Relaxed surfaces of Na2Si2O5 (P2/c)

Miller indices refer to the conventional cell with roughly a = 8.0 Å, b = 6.9 Å, c = 4.9 Å, beta = 107.7°. A slab's termination, or an adsorbate's site, needn't be the most stable one. Unless it was free, the lattice is the bulk crystal's, which may come from another functional.

A (010) slab (8 Na, 20 O and 8 Si atoms), relaxed in r2SCAN:
36
Lattice="4.9829 0 0 -2.4435 7.6445 0 0 0 26.0553" pbc="T T F"
Na 1.199 2.857 7.461
Na -1.152 4.788 7.461
O 3.847 2.584 7.621
O 1.184 5.061 7.621
O 3.737 0 8.237
Si 3.57 1.532 8.762
Si 1.461 6.112 8.762
O 2.018 1.715 9.305
O 3.012 5.93 9.305
O -0.473 1.708 10.103
O 0.521 5.936 10.103
Si 1.075 1.531 10.643
Si -1.027 6.114 10.643
O 1.246 0 11.171
O 1.344 2.586 11.789
O -1.296 5.059 11.789
Na 3.685 2.762 11.99
Na 1.345 4.882 11.99
Na 1.194 2.762 14.065
Na -1.146 4.882 14.065
O 3.835 2.586 14.266
O 1.196 5.059 14.266
O 3.737 0 14.885
Si 3.566 1.531 15.413
Si 1.465 6.114 15.413
O 2.019 1.708 15.952
O 3.012 5.936 15.952
O -0.473 1.715 16.751
O 0.521 5.93 16.751
Si 1.079 1.532 17.293
Si -1.031 6.112 17.293
O 1.246 0 17.818
O 1.355 2.584 18.435
O -1.307 5.061 18.435
Na 3.691 2.857 18.594
Na 1.34 4.788 18.594

A (011) slab (12 Na, 30 O and 12 Si atoms), relaxed in r2SCAN:
54
Lattice="8.0553 0 0 -1.5709 8.1677 0 0 0 25.6115" pbc="T T F"
O 1.712 5.913 7.65
Na 2.315 8.066 7.653
O 5.831 6.719 7.887
Na 2.769 3.765 8.137
O 5.803 0.691 8.315
Si 6.102 5.29 8.52
O 4.966 4.273 8.752
O -0.474 4.971 8.92
Si 5.434 8.037 8.854
O 0.323 0.703 9.067
Si 1.042 5.739 9.061
O 2.793 1.602 9.221
Na 4.943 2.161 9.738
Si 1.754 0.579 9.837
O 0.671 7.18 9.819
O 1.872 4.859 10.099
O 5.142 7.233 10.295
Na 4.013 5.151 10.693
O 1.482 0.91 11.44
Na 2.161 3.079 11.372
O 5.753 1.091 11.745
Si 4.724 7.707 11.833
Na 1.364 6.169 11.946
O 4.379 3.318 11.993
O 3.636 6.7 12.386
Si 5.465 2.409 12.7
O 6.089 7.708 12.72
Si 1.02 0.328 12.911
O 6.879 3.197 12.892
O 1.277 4.205 13.225
O 0.534 7.588 13.618
Na 3.549 4.736 13.666
Si 0.19 3.199 13.778
O 0.731 1.647 13.866
O 5.003 1.827 14.171
Na 2.753 7.826 14.24
Na 0.901 5.754 14.918
O -0.229 3.672 15.317
O 3.041 6.047 15.513
Si 4.73 2.159 15.775
O 4.242 3.725 15.793
Na 1.541 0.576 15.873
O 3.691 1.136 16.39
O 6.161 2.035 16.545
Si 3.871 5.167 16.551
O 5.387 5.935 16.692
Si -0.52 2.868 16.758
O -0.052 6.633 16.86
Si 6.867 5.615 17.091
O 0.681 2.047 17.297
Na 2.144 7.141 17.475
O 7.138 4.186 17.724
Na 2.599 2.839 17.958
O 3.202 4.992 17.962

A (11-1) slab (12 Na, 30 O and 12 Si atoms), relaxed in r2SCAN:
54
Lattice="8.0255 0 0 1.5171 8.1778 0 0 0 25.8444" pbc="T T F"
Na 5.22 7.349 7.232
O 5.851 5.234 7.501
Na 4.958 3.297 8.116
O 2.134 0.262 8.202
O 8.291 4.9 8.541
O 2.786 3.787 8.837
Si 6.709 5.502 8.8
Si 1.788 4.955 8.861
O 6.916 7.144 8.934
O 7.597 0.406 9.021
Si 2.58 8.009 9.244
O 2.397 6.329 9.367
O 5.272 1.559 9.541
Si 6.113 0.232 9.684
Na 3.085 1.814 9.921
O 6.163 4.867 10.153
O 1.573 0.245 10.753
Na 3.985 5.119 10.758
Na 5.804 2.955 11.285
O 7.85 7.922 11.254
O 3.639 3.228 11.989
Na 6.556 6.119 12.023
Si 3.342 7.899 12.287
O 4.308 6.655 12.423
Si 6.891 0.105 12.765
O 7.051 1.741 12.782
O 1.164 3.306 12.906
O 1.871 7.627 12.938
O 2.492 1.013 13.062
Si 2.652 2.649 13.079
O 6.752 4.278 13.421
Si 7.718 3.033 13.557
Na 4.504 4.814 13.822
O 7.421 7.704 13.855
O 3.209 3.01 14.591
Na 5.256 7.977 14.559
O 7.97 2.51 15.091
Na 7.074 5.813 15.086
O 4.896 6.065 15.691
Na 6.458 0.941 15.924
Si 3.43 2.522 16.16
O 4.27 1.196 16.304
O 8.663 4.604 16.477
Si 8.479 2.924 16.6
O 1.946 2.349 16.823
O 4.143 3.788 16.911
Si 4.351 5.431 17.045
Si 1.247 5.977 16.983
O 8.274 7.146 17.008
O 2.769 6.032 17.304
O 7.409 2.493 17.642
Na 6.102 7.635 17.729
O 5.209 5.698 18.343
Na 5.84 3.583 18.612

A (10-2) slab (32 Na, 80 O and 32 Si atoms), relaxed in r2SCAN:
144
Lattice="6.6595 0 0 0 15.2893 0 0 0 33.8061" pbc="T T F"
O 0.085 2.838 7.604
O 6.575 10.483 7.604
O 1.186 0.293 7.683
O 5.474 7.937 7.683
Na 4.671 2.976 8.243
Na 1.932 4.583 8.162
Na 1.989 10.621 8.243
Na 4.728 12.228 8.162
Si 1.084 1.882 8.339
Si 5.575 9.527 8.339
Si 5.527 6.526 8.369
Si 1.133 14.171 8.369
O 2.555 2.444 8.527
O 4.377 5.5 8.454
O 4.104 10.089 8.527
O 2.283 13.145 8.454
O 0.301 6.136 8.978
O 6.358 13.781 8.978
O 0.535 1.47 9.904
O 6.125 9.115 9.904
O 4.811 2.663 10.646
Si 0.91 6.172 10.556
O 1.849 10.308 10.646
Si 5.75 13.816 10.556
Na 4.257 4.845 10.716
O 1.966 5.021 10.75
Na 2.403 12.489 10.716
O 4.693 12.666 10.75
O 5.164 0.025 10.774
Na 2.52 2.497 10.786
O 1.496 7.669 10.774
Na 4.14 10.142 10.786
Si 5.868 1.515 10.864
Si 0.791 9.159 10.864
O 6.184 6.028 11.438
O 0.476 13.673 11.438
O 6.419 1.644 12.417
O 0.241 9.289 12.417
Si 5.673 6.076 13.009
Si 0.987 13.721 13.009
O 2.23 2.486 13.14
Na 2.257 4.764 13.105
O 4.43 10.131 13.14
Na 4.402 12.409 13.105
Na 4.506 2.708 13.245
O 4.54 4.994 13.216
Na 2.154 10.353 13.245
O 2.12 12.639 13.216
O 5.114 7.569 13.323
O 1.546 15.214 13.323
Si 1.046 1.473 13.407
Si 5.613 9.117 13.407
O 0.367 5.834 13.914
O 6.293 13.479 13.914
O 0.447 1.725 14.925
O 6.212 9.37 14.925
Si 0.937 6.076 15.448
Si 5.723 13.721 15.448
O 4.617 2.562 15.602
Na 4.379 4.851 15.583
O 1.436 7.622 15.565
O 2.043 10.207 15.602
Na 2.28 12.495 15.583
O 5.224 15.267 15.565
Na 2.348 2.723 15.744
O 2.096 5.037 15.728
Na 4.311 10.367 15.744
O 4.564 12.681 15.728
Si 5.757 1.494 15.837
Si 0.903 9.139 15.837
O 6.271 5.918 16.408
O 0.389 13.563 16.408
O 6.271 1.601 17.398
O 0.389 9.246 17.398
Si 5.757 6.026 17.969
Si 0.903 13.67 17.969
O 2.096 2.483 18.078
Na 2.348 4.797 18.062
O 4.564 10.128 18.078
Na 4.311 12.441 18.062
Na 4.379 2.669 18.223
O 4.617 4.957 18.204
O 5.224 7.542 18.241
Na 2.28 10.313 18.223
O 2.043 12.602 18.204
O 1.436 15.187 18.241
Si 0.937 1.444 18.358
Si 5.723 9.088 18.358
O 0.447 5.794 18.882
O 6.212 13.439 18.882
O 0.367 1.685 19.892
O 6.293 9.33 19.892
Si 1.046 6.047 20.399
Si 5.613 13.692 20.399
O 1.546 7.595 20.483
O 5.114 15.24 20.483
O 4.54 2.525 20.59
Na 4.506 4.811 20.561
O 2.12 10.17 20.59
Na 2.154 12.456 20.561
Na 2.257 2.755 20.701
O 2.23 5.034 20.666
Na 4.402 10.4 20.701
O 4.43 12.678 20.666
Si 5.673 1.443 20.797
Si 0.987 9.088 20.797
O 6.419 5.875 21.389
O 0.241 13.52 21.389
O 6.184 1.491 22.369
O 0.476 9.136 22.369
Si 5.868 6.005 22.942
Si 0.791 13.649 22.942
Na 2.52 5.022 23.02
O 5.164 7.495 23.032
Na 4.14 12.667 23.02
O 1.496 15.139 23.032
O 1.966 2.498 23.056
Na 4.257 2.675 23.09
O 4.693 10.143 23.056
Na 2.403 10.32 23.09
Si 0.91 1.348 23.25
O 4.811 4.856 23.16
Si 5.75 8.993 23.25
O 1.849 12.501 23.16
O 0.535 6.05 23.902
O 6.125 13.694 23.902
O 0.301 1.383 24.828
O 6.358 9.028 24.828
O 2.555 5.075 25.279
O 4.104 12.72 25.279
Si 5.527 0.993 25.437
O 4.377 2.019 25.352
Si 1.133 8.638 25.437
O 2.283 9.664 25.352
Si 1.084 5.638 25.467
Si 5.575 13.282 25.467
Na 1.932 2.937 25.644
Na 4.671 4.543 25.564
Na 4.728 10.581 25.644
Na 1.989 12.188 25.564
O 1.186 7.227 26.123
O 5.474 14.871 26.123
O 0.085 4.682 26.203
O 6.575 12.326 26.203

A (001) slab (12 Na, 30 O and 12 Si atoms), relaxed in r2SCAN:
54
Lattice="6.6595 0 0 0 8.0553 0 0 0 28.4778" pbc="T T F"
Na 1.192 4.356 7.926
O 4.221 6.124 7.985
O 0.659 2.291 8.32
Si 5.382 7.062 8.312
O 5.235 0.566 8.425
O 0.216 6.508 8.555
Na 2.772 1.734 9.101
Si 5.998 1.95 9.115
O 4.753 2.905 9.331
Na 3.993 4.868 9.893
O 1.735 4.959 10.056
Si 0.796 6.208 10.119
O 1.53 7.554 10.643
O 6.385 1.401 10.657
O 6.014 6.042 10.909
Si 1.058 0.865 11.426
O 2.305 1.831 11.511
Na 4.557 2.319 11.705
Na 2.095 4.004 12.081
O 4.369 4.535 12.348
Si 5.545 5.587 12.44
O 0.543 0.489 12.943
O 0.263 4.996 13.132
O 5.128 6.939 13.244
Si 5.833 0.24 13.824
O 4.8 1.436 13.895
Na 2.497 1.27 13.954
Na 4.163 3.643 14.524
O 1.86 3.477 14.583
Si 0.826 4.673 14.654
O 1.532 6.029 15.233
O 6.397 7.973 15.346
O 6.117 4.424 15.535
Si 1.114 7.382 16.038
O 2.29 0.379 16.13
Na 4.565 0.91 16.397
Na 2.103 2.594 16.773
O 4.354 3.083 16.967
Si 5.601 4.048 17.051
O 0.646 6.927 17.569
O 0.275 3.512 17.82
O 5.13 5.415 17.834
Si 5.863 6.761 18.359
O 4.925 8.01 18.422
Na 2.666 0.045 18.585
O 1.907 2.008 19.147
Si 0.662 2.964 19.363
Na 3.888 3.179 19.377
O 6.444 6.461 19.923
O 1.424 4.348 20.053
O 6.001 2.622 20.157
Si 1.278 5.907 20.166
O 2.439 6.844 20.493
Na 5.468 0.557 20.552

A (001) slab (20 Na, 50 O and 20 Si atoms), relaxed in r2SCAN:
90
Lattice="6.6595 0 0 0 8.0553 0 0 0 37.9354" pbc="T T F"
Na 1.348 4.415 7.929
O 4.211 6.139 7.995
O 5.284 0.579 8.288
O 0.603 2.408 8.303
Si 5.391 7.07 8.274
O 0.206 6.495 8.575
Si 5.94 1.978 9.05
Na 2.663 1.766 9.101
O 4.646 2.868 9.271
Na 4.04 4.868 9.902
O 1.793 5.007 10.078
Si 0.808 6.218 10.135
O 6.307 1.395 10.587
O 1.495 7.598 10.636
O 6.052 5.995 10.949
Si 0.973 0.904 11.399
O 2.195 1.897 11.501
Na 4.461 2.279 11.653
Na 2.112 4.063 12.129
O 4.397 4.475 12.351
Si 5.554 5.543 12.468
O 0.438 0.523 12.905
O 0.25 4.978 13.219
O 5.083 6.896 13.237
Si 5.733 0.236 13.781
O 4.662 1.396 13.824
Na 2.368 1.335 13.963
Na 4.245 3.56 14.532
O 1.946 3.551 14.649
Si 0.835 4.675 14.738
O 1.423 6.07 15.344
O 6.29 8.017 15.307
O 6.169 4.275 15.626
O 2.161 0.446 16.147
Si 0.975 7.458 16.071
Na 4.418 0.711 16.4
Na 2.192 2.647 16.824
O 4.46 2.9 17.074
Si 5.647 3.943 17.154
O 0.463 7.113 17.599
O 0.321 3.396 17.949
O 5.185 5.337 17.857
Si 5.776 6.73 18.464
O 4.663 7.851 18.539
Na 2.37 7.847 18.688
Na 4.289 1.98 19.248
O 1.996 1.976 19.397
Si 0.883 3.097 19.472
O 6.338 6.431 19.987
O 1.474 4.49 20.078
O 6.197 2.714 20.336
Si 1.013 5.884 20.782
O 2.2 6.927 20.862
Na 4.468 7.18 21.112
Na 2.242 1.061 21.535
O 4.499 1.325 21.789
Si 5.685 2.369 21.865
O 0.491 5.552 22.31
O 0.37 1.81 22.629
O 5.237 3.757 22.592
Si 5.825 5.152 23.197
O 4.714 6.276 23.286
Na 2.415 6.267 23.404
Na 4.291 0.437 23.973
O 1.997 0.376 24.112
Si 0.927 1.536 24.155
O 1.577 2.931 24.699
O 6.409 4.85 24.716
O 6.222 1.249 25.03
Si 1.105 4.284 25.468
O 2.263 5.352 25.584
Na 4.547 5.764 25.807
Na 2.198 7.548 26.282
O 4.464 7.93 26.434
Si 5.686 0.867 26.537
O 0.607 3.832 26.986
O 0.352 0.377 27.348
O 5.164 2.229 27.299
Si 5.852 3.609 27.8
O 4.866 4.82 27.858
Na 2.62 4.959 28.033
O 2.013 6.959 28.664
Na 3.996 0.006 28.834
Si 0.72 7.849 28.886
O 6.453 3.332 29.361
O 1.375 1.192 29.647
O 6.057 7.419 29.632
Si 1.268 2.757 29.661
O 2.448 3.688 29.941
Na 5.311 5.412 30.006
